Relaxed structures: P-62m TaN(10-10) on Fm-3m Cu(110)

3 cells of TaN(10-10) on 5 of Cu(110), with [1-213] along [1-11]; the film is strained by +4.4% and −4.6% in the plane and −0.5% along its normal. The learned potential PET-MAD placed the film on the substrate, for up to three pairs of terminations. DFT then relaxed up to 6 Å on each side of the interface, with the rest of the substrate held and the rest of the film rigid, and the same atoms of each slab alone.

The interface (50 Cu, 27 N and 27 Ta atoms), relaxed in r2SCAN+rVV10:
104
Lattice="-5.0479 3.5694 0 -2.5239 -7.1388 0 0 0 38.4" pbc="T T F"
Cu -3.782 -5.356 6.847
Cu -6.306 -1.787 6.847
Cu -3.782 -1.787 6.847
Cu -1.258 -1.787 6.847
Cu -3.782 1.783 6.847
Cu -7.568 -3.571 7.983
Cu -5.044 -3.571 7.983
Cu -2.52 -3.571 7.983
Cu -5.044 -0.002 7.983
Cu -2.52 -0.002 7.983
Cu -3.781 -5.354 9.28
Cu -6.305 -1.784 9.28
Cu -3.781 -1.784 9.28
Cu -1.257 -1.784 9.28
Cu -3.781 1.785 9.28
Cu -5.047 -3.57 10.515
Cu -2.523 -3.57 10.515
Cu -5.046 0 10.515
Cu -2.523 0 10.515
Cu -5.046 3.569 10.515
Cu -3.786 -5.354 11.753
Cu -6.31 -1.785 11.753
Cu -3.786 -1.785 11.753
Cu -1.262 -1.785 11.753
Cu -3.786 1.785 11.753
Cu -2.529 -3.551 13.04
Cu -5.057 -3.543 13.002
Cu -5.049 -0.013 13.038
Cu -2.518 -0.03 13.032
Cu -0.004 -0.005 12.974
Cu -3.802 -5.334 14.221
Cu -3.782 1.762 14.218
Cu -6.326 -1.752 14.29
Cu -3.789 -1.782 14.331
Cu -1.258 -1.82 14.323
Cu -2.538 -7.126 15.383
Cu -5.051 -3.555 15.484
Cu -2.535 -3.562 15.615
Cu -5.061 -0.03 15.609
Cu -2.523 -0.029 15.55
Cu -3.844 1.808 16.637
Cu -3.743 -5.354 16.678
Cu -6.276 -1.811 16.857
Cu -1.401 -1.84 16.947
Cu -3.781 -1.783 17.004
Cu -0.048 -0.102 17.745
Cu -5.01 -3.695 17.938
Cu -2.61 0.295 17.98
Cu -5.083 0.148 18.106
Cu -2.529 -3.775 18.311
Ta -3.969 -2.037 19.829
N -2.386 -5.004 19.913
Ta -6.515 -3.169 19.921
Ta -1.397 -0.946 19.853
N -2.352 0.779 19.936
N -4.888 -0.305 19.959
Ta -3.899 -5.157 21.293
Ta -3.878 0.78 21.35
Ta -6.428 -0.377 21.351
N -5.939 -4.292 21.561
N -3.431 -3.082 21.551
N -0.879 -1.919 21.587
N -2.143 -5.484 22.595
N -4.658 -0.731 22.616
N -2.127 0.464 22.609
Ta -5.164 -2.768 22.819
Ta -2.642 -1.578 22.83
Ta -5.165 3.187 22.824
Ta -2.644 -4.55 24.336
N -6.15 -3.905 24.331
N -3.626 -2.718 24.332
N -1.102 -1.526 24.335
Ta -5.167 0.212 24.341
Ta -2.641 1.403 24.338
Ta -5.155 -2.78 25.836
Ta -2.631 -1.591 25.836
Ta -5.155 3.169 25.836
N -2.135 -5.507 26.078
N -4.659 -0.748 26.078
N -2.135 0.442 26.078
N -5.921 -4.317 27.069
N -3.397 -3.128 27.069
N -0.873 -1.938 27.069
Ta -3.895 -5.163 27.322
Ta -6.418 -0.404 27.322
Ta -3.895 0.786 27.322
N -2.361 -5.102 28.835
Ta -6.43 -3.367 28.804
Ta -3.906 -2.178 28.804
Ta -1.382 -0.988 28.804
N -4.885 -0.343 28.835
N -2.361 0.847 28.835
Ta -3.919 -5.117 30.325
Ta -1.395 -3.927 30.325
Ta -3.919 0.832 30.325
N -5.956 -4.282 30.659
N -3.432 -3.093 30.659
N -0.908 -1.903 30.659
N -2.173 -5.403 31.594
Ta -5.278 -2.579 31.607
Ta -2.754 -1.39 31.607
N -4.697 -0.644 31.594
Ta -0.23 -0.2 31.607
N -2.173 0.546 31.594

The strained slab of P-62m TaN(10-10) alone (27 N and 27 Ta atoms), relaxed in r2SCAN+rVV10:
54
Lattice="-5.0479 3.5694 0 -2.5239 -7.1388 0 0 0 25.6" pbc="T T F"
Ta -6.498 -3.238 6.948
Ta -3.974 -2.049 6.948
Ta -1.45 -0.859 6.948
N -2.359 -5.126 7.011
N -4.883 -0.366 7.011
N -2.359 0.823 7.011
Ta -3.893 -5.169 8.389
Ta -6.417 -0.41 8.389
Ta -3.893 0.78 8.389
N -5.954 -4.274 8.616
N -3.43 -3.084 8.616
N -0.906 -1.894 8.616
N -2.14 -5.487 9.687
N -4.664 -0.728 9.687
N -2.14 0.462 9.687
Ta -5.168 -2.77 9.899
Ta -2.644 -1.58 9.899
Ta -5.168 3.179 9.899
Ta -2.646 -4.548 11.413
N -6.154 -3.905 11.405
N -3.63 -2.716 11.405
N -1.106 -1.526 11.405
Ta -5.17 0.211 11.413
Ta -2.646 1.401 11.413
Ta -5.161 -2.778 12.909
Ta -2.637 -1.588 12.909
Ta -5.161 3.171 12.909
N -2.141 -5.505 13.151
N -4.665 -0.745 13.151
N -2.141 0.444 13.151
N -5.927 -4.315 14.141
N -3.403 -3.125 14.141
N -0.879 -1.936 14.141
Ta -3.901 -5.161 14.395
Ta -6.425 -0.401 14.395
Ta -3.901 0.788 14.395
N -2.367 -5.1 15.907
Ta -6.436 -3.365 15.876
Ta -3.912 -2.175 15.876
Ta -1.388 -0.986 15.876
N -4.891 -0.34 15.907
N -2.367 0.849 15.907
Ta -3.925 -5.114 17.397
Ta -1.401 -3.925 17.397
Ta -3.925 0.835 17.397
N -5.962 -4.28 17.732
N -3.438 -3.091 17.732
N -0.915 -1.901 17.732
N -2.179 -5.401 18.667
Ta -5.284 -2.577 18.679
Ta -2.76 -1.387 18.679
N -4.703 -0.642 18.667
Ta -0.236 -0.197 18.679
N -2.179 0.548 18.667

The interface (50 Cu, 27 N and 27 Ta atoms), relaxed in r2SCAN+rVV10:
104
Lattice="-5.0479 3.5694 0 -2.5239 -7.1388 0 0 0 38.4" pbc="T T F"
Cu -3.782 -5.356 6.8
Cu -6.306 -1.787 6.8
Cu -3.782 -1.787 6.8
Cu -1.258 -1.787 6.8
Cu -3.782 1.783 6.8
Cu -7.568 -3.571 7.935
Cu -5.044 -3.571 7.935
Cu -2.52 -3.571 7.935
Cu -5.044 -0.002 7.935
Cu -2.52 -0.002 7.935
Cu -3.781 -5.354 9.233
Cu -6.305 -1.784 9.233
Cu -3.781 -1.784 9.233
Cu -1.257 -1.784 9.233
Cu -3.781 1.785 9.233
Cu -5.047 -3.57 10.468
Cu -2.523 -3.57 10.468
Cu -5.046 0 10.468
Cu -2.523 0 10.468
Cu -5.046 3.569 10.468
Cu -3.786 -5.354 11.706
Cu -6.31 -1.785 11.706
Cu -3.786 -1.785 11.706
Cu -1.262 -1.785 11.706
Cu -3.786 1.785 11.706
Cu -0.003 -0.001 12.921
Cu -5.062 -3.538 12.95
Cu -2.538 -3.544 13.006
Cu -5.05 -0.015 12.986
Cu -2.514 -0.04 12.986
Cu -3.802 -5.338 14.164
Cu -6.34 -1.737 14.249
Cu -3.772 1.753 14.161
Cu -3.8 -1.778 14.297
Cu -1.25 -1.823 14.276
Cu -5.045 3.552 15.322
Cu -5.047 -3.556 15.422
Cu -2.52 -0.063 15.505
Cu -5.048 -0.006 15.549
Cu -2.512 -3.472 15.628
Cu -3.685 -5.373 16.562
Cu -3.856 1.765 16.579
Cu -6.229 -1.728 16.759
Cu -3.785 -1.801 17.091
Cu -1.368 -1.722 17.071
Cu -7.374 -3.551 17.675
Cu -4.98 -3.798 17.834
Cu -2.531 0.368 17.919
Cu -5.137 0.086 18.086
Cu -2.616 -3.849 18.294
Ta -5.847 -2.417 19.771
Ta -3.28 -1.312 19.761
Ta -0.784 -0.024 19.885
N -2.755 -5.142 19.986
N -5.234 -0.437 19.99
N -2.742 0.711 19.976
N -6.528 -4.04 20.93
N -4.033 -2.853 20.945
N -1.475 -1.681 20.922
Ta -4.535 -4.847 21.191
Ta -2.002 -3.669 21.213
Ta -4.509 1.074 21.206
N -2.985 -4.814 22.702
Ta -7.042 -3.083 22.69
Ta -4.519 -1.896 22.687
Ta -1.992 -0.711 22.682
N -5.498 -0.058 22.703
N -2.978 1.13 22.697
Ta -4.516 -4.872 24.196
Ta -1.993 -3.68 24.2
Ta -4.516 1.079 24.198
N -6.541 -4.021 24.444
N -4.018 -2.833 24.444
N -1.495 -1.641 24.441
N -2.756 -5.216 25.438
N -5.28 -0.457 25.438
N -2.756 0.733 25.438
Ta -5.776 -2.49 25.68
Ta -3.252 -1.3 25.68
Ta -0.728 -0.11 25.68
Ta -3.267 -4.249 27.167
N -6.763 -3.625 27.192
N -4.239 -2.435 27.192
N -1.716 -1.245 27.192
Ta -5.791 0.51 27.167
Ta -3.267 1.7 27.167
Ta -5.781 -2.479 28.688
Ta -3.257 -1.289 28.688
Ta -0.733 -0.099 28.688
N -2.76 -5.191 28.886
N -5.284 -0.432 28.886
N -2.76 0.758 28.886
N -6.558 -3.986 29.989
N -4.034 -2.796 29.989
N -1.51 -1.607 29.989
Ta -4.497 -4.89 30.198
Ta -1.973 -3.7 30.198
Ta -4.497 1.059 30.198
N -2.947 -4.878 31.577
N -5.471 -0.119 31.577
N -2.947 1.071 31.577
Ta -7.078 -2.963 31.669
Ta -4.554 -1.773 31.669
Ta -2.03 -0.584 31.669

The strained slab of P-62m TaN(10-10) alone (27 N and 27 Ta atoms), relaxed in r2SCAN+rVV10:
54
Lattice="-5.0479 3.5694 0 -2.5239 -7.1388 0 0 0 25.6" pbc="T T F"
Ta -5.86 -2.366 6.877
Ta -3.336 -1.176 6.877
Ta -0.812 0.014 6.877
N -2.754 -5.187 7.016
N -5.278 -0.428 7.016
N -2.754 0.762 7.016
N -6.547 -4.043 7.883
N -4.023 -2.853 7.883
N -1.499 -1.663 7.883
Ta -4.536 -4.847 8.225
Ta -2.012 -3.657 8.225
Ta -4.536 1.102 8.225
N -2.99 -4.811 9.72
Ta -7.052 -3.079 9.688
Ta -4.528 -1.89 9.688
Ta -2.004 -0.7 9.688
N -5.513 -0.052 9.72
N -2.99 1.138 9.72
Ta -4.532 -4.854 11.214
Ta -2.008 -3.664 11.214
Ta -4.532 1.095 11.214
N -6.557 -4.004 11.451
N -4.033 -2.814 11.451
N -1.509 -1.625 11.451
N -2.773 -5.198 12.451
N -5.296 -0.439 12.451
N -2.772 0.751 12.451
Ta -5.792 -2.472 12.693
Ta -3.268 -1.282 12.693
Ta -0.744 -0.093 12.693
Ta -3.283 -4.231 14.18
N -6.78 -3.607 14.204
N -4.256 -2.417 14.204
N -1.732 -1.227 14.204
Ta -5.807 0.528 14.18
Ta -3.283 1.718 14.18
Ta -5.797 -2.461 15.701
Ta -3.273 -1.271 15.701
Ta -0.75 -0.081 15.701
N -2.776 -5.173 15.899
N -5.3 -0.414 15.899
N -2.776 0.776 15.899
N -6.574 -3.968 17.002
N -4.05 -2.778 17.002
N -1.526 -1.589 17.002
Ta -4.513 -4.872 17.211
Ta -1.989 -3.682 17.211
Ta -4.513 1.077 17.211
N -2.964 -4.86 18.59
N -5.487 -0.101 18.59
N -2.963 1.089 18.59
Ta -7.094 -2.946 18.682
Ta -4.57 -1.756 18.682
Ta -2.046 -0.566 18.682

The interface (50 Cu, 27 N and 27 Ta atoms), relaxed in r2SCAN+rVV10:
104
Lattice="-5.0479 3.5694 0 -2.5239 -7.1388 0 0 0 38.4" pbc="T T F"
Cu -3.782 -5.356 6.719
Cu -6.306 -1.787 6.719
Cu -3.782 -1.787 6.719
Cu -1.258 -1.787 6.719
Cu -3.782 1.783 6.719
Cu -7.568 -3.571 7.854
Cu -5.044 -3.571 7.854
Cu -2.52 -3.571 7.854
Cu -5.044 -0.002 7.854
Cu -2.52 -0.002 7.854
Cu -3.781 -5.354 9.152
Cu -6.305 -1.784 9.152
Cu -3.781 -1.784 9.152
Cu -1.257 -1.784 9.152
Cu -3.781 1.785 9.152
Cu -5.047 -3.57 10.387
Cu -2.523 -3.57 10.387
Cu -5.046 0 10.387
Cu -2.523 0 10.387
Cu -5.046 3.569 10.387
Cu -3.786 -5.354 11.625
Cu -6.31 -1.785 11.625
Cu -3.786 -1.785 11.625
Cu -1.262 -1.785 11.625
Cu -3.786 1.785 11.625
Cu -2.523 -7.131 12.907
Cu -5.035 -3.599 12.916
Cu -2.517 -3.594 12.864
Cu -5.058 0.02 12.861
Cu -2.525 0.029 12.885
Cu -3.807 -1.776 14.057
Cu -1.28 -1.743 14.121
Cu -3.776 -5.38 14.22
Cu -6.294 -1.841 14.165
Cu -3.774 1.808 14.181
Cu -2.541 -3.541 15.278
Cu -5.095 0.047 15.292
Cu -2.543 -0.007 15.41
Cu -5.035 3.503 15.493
Cu -5.037 -3.617 15.564
Cu -3.85 -1.71 16.453
Cu -6.477 -1.732 16.646
Cu -1.276 -1.792 16.712
Cu -3.856 -5.565 16.802
Cu -3.776 1.758 16.77
Cu -2.966 -3.515 17.567
Cu -5.011 -0.114 17.676
Cu -2.509 -0.114 18.134
Cu -2.521 -7.053 18.249
Cu -5.229 -2.325 18.597
N -5.984 -4.067 19.418
N -3.47 -2.972 19.433
N -1.002 -1.673 19.431
Ta -4.081 -4.904 19.635
Ta -1.546 -3.599 19.727
Ta -4.132 1.202 19.718
N -2.512 -4.851 21.143
Ta -6.555 -3.08 21.082
Ta -4.027 -1.895 21.062
Ta -1.532 -0.683 21.069
N -5.013 -0.064 21.169
N -2.517 1.132 21.161
Ta -4.03 -4.893 22.628
Ta -1.509 -3.705 22.631
Ta -4.029 1.058 22.645
N -3.541 -2.84 22.842
N -6.061 -4.028 22.857
N -1.016 -1.645 22.85
N -2.269 -5.236 23.869
N -4.794 -0.477 23.872
N -2.267 0.715 23.871
Ta -5.292 -2.509 24.1
Ta -2.766 -1.324 24.095
Ta -0.243 -0.133 24.101
Ta -2.78 -4.285 25.606
N -6.282 -3.639 25.607
N -3.758 -2.45 25.607
N -1.234 -1.26 25.607
Ta -5.304 0.475 25.606
Ta -2.78 1.665 25.606
Ta -5.292 -2.511 27.116
Ta -2.769 -1.321 27.116
Ta -0.245 -0.131 27.116
N -2.274 -5.231 27.341
N -4.798 -0.472 27.341
N -2.274 0.718 27.341
N -6.061 -4.027 28.371
N -3.537 -2.838 28.371
N -1.013 -1.648 28.371
Ta -4.034 -4.886 28.572
Ta -1.51 -3.696 28.572
Ta -4.034 1.063 28.572
N -2.522 -4.81 30.106
Ta -6.575 -3.045 30.117
Ta -4.051 -1.855 30.117
Ta -1.527 -0.666 30.117
N -5.046 -0.051 30.106
N -2.522 1.139 30.106
Ta -4.175 -4.639 31.448
Ta -1.651 -3.449 31.448
Ta -4.175 1.31 31.448
N -6.03 -3.982 31.754
N -3.506 -2.792 31.754
N -0.982 -1.602 31.754

The strained slab of P-62m TaN(10-10) alone (27 N and 27 Ta atoms), relaxed in r2SCAN+rVV10:
54
Lattice="-5.0479 3.5694 0 -2.5239 -7.1388 0 0 0 25.6" pbc="T T F"
N -5.973 -4.089 6.608
N -3.449 -2.899 6.608
N -0.925 -1.71 6.608
Ta -4.13 -4.695 6.953
Ta -1.607 -3.506 6.953
Ta -4.131 1.254 6.953
N -2.486 -4.835 8.347
Ta -6.557 -3.075 8.252
Ta -4.033 -1.885 8.252
Ta -1.509 -0.695 8.252
N -5.01 -0.075 8.347
N -2.486 1.114 8.347
Ta -4.014 -4.89 9.833
Ta -1.49 -3.701 9.833
Ta -4.014 1.059 9.833
N -6.058 -4.016 10.033
N -3.534 -2.826 10.033
N -1.01 -1.637 10.033
N -2.256 -5.235 11.063
N -4.78 -0.476 11.063
N -2.256 0.714 11.063
Ta -5.281 -2.508 11.289
Ta -2.757 -1.318 11.289
Ta -0.233 -0.129 11.289
Ta -2.769 -4.283 12.797
N -6.271 -3.638 12.798
N -3.747 -2.448 12.798
N -1.223 -1.258 12.798
Ta -5.293 0.477 12.797
Ta -2.769 1.666 12.797
Ta -5.282 -2.509 14.307
Ta -2.758 -1.319 14.307
Ta -0.234 -0.129 14.307
N -2.263 -5.229 14.532
N -4.787 -0.47 14.532
N -2.263 0.72 14.532
N -6.05 -4.026 15.562
N -3.526 -2.836 15.562
N -1.002 -1.646 15.562
Ta -4.023 -4.884 15.763
Ta -1.499 -3.694 15.763
Ta -4.023 1.065 15.763
N -2.511 -4.808 17.297
Ta -6.564 -3.043 17.309
Ta -4.04 -1.854 17.309
Ta -1.516 -0.664 17.309
N -5.035 -0.049 17.297
N -2.511 1.141 17.297
Ta -4.164 -4.637 18.64
Ta -1.64 -3.447 18.64
Ta -4.164 1.312 18.64
N -6.019 -3.98 18.945
N -3.495 -2.79 18.945
N -0.971 -1.6 18.945
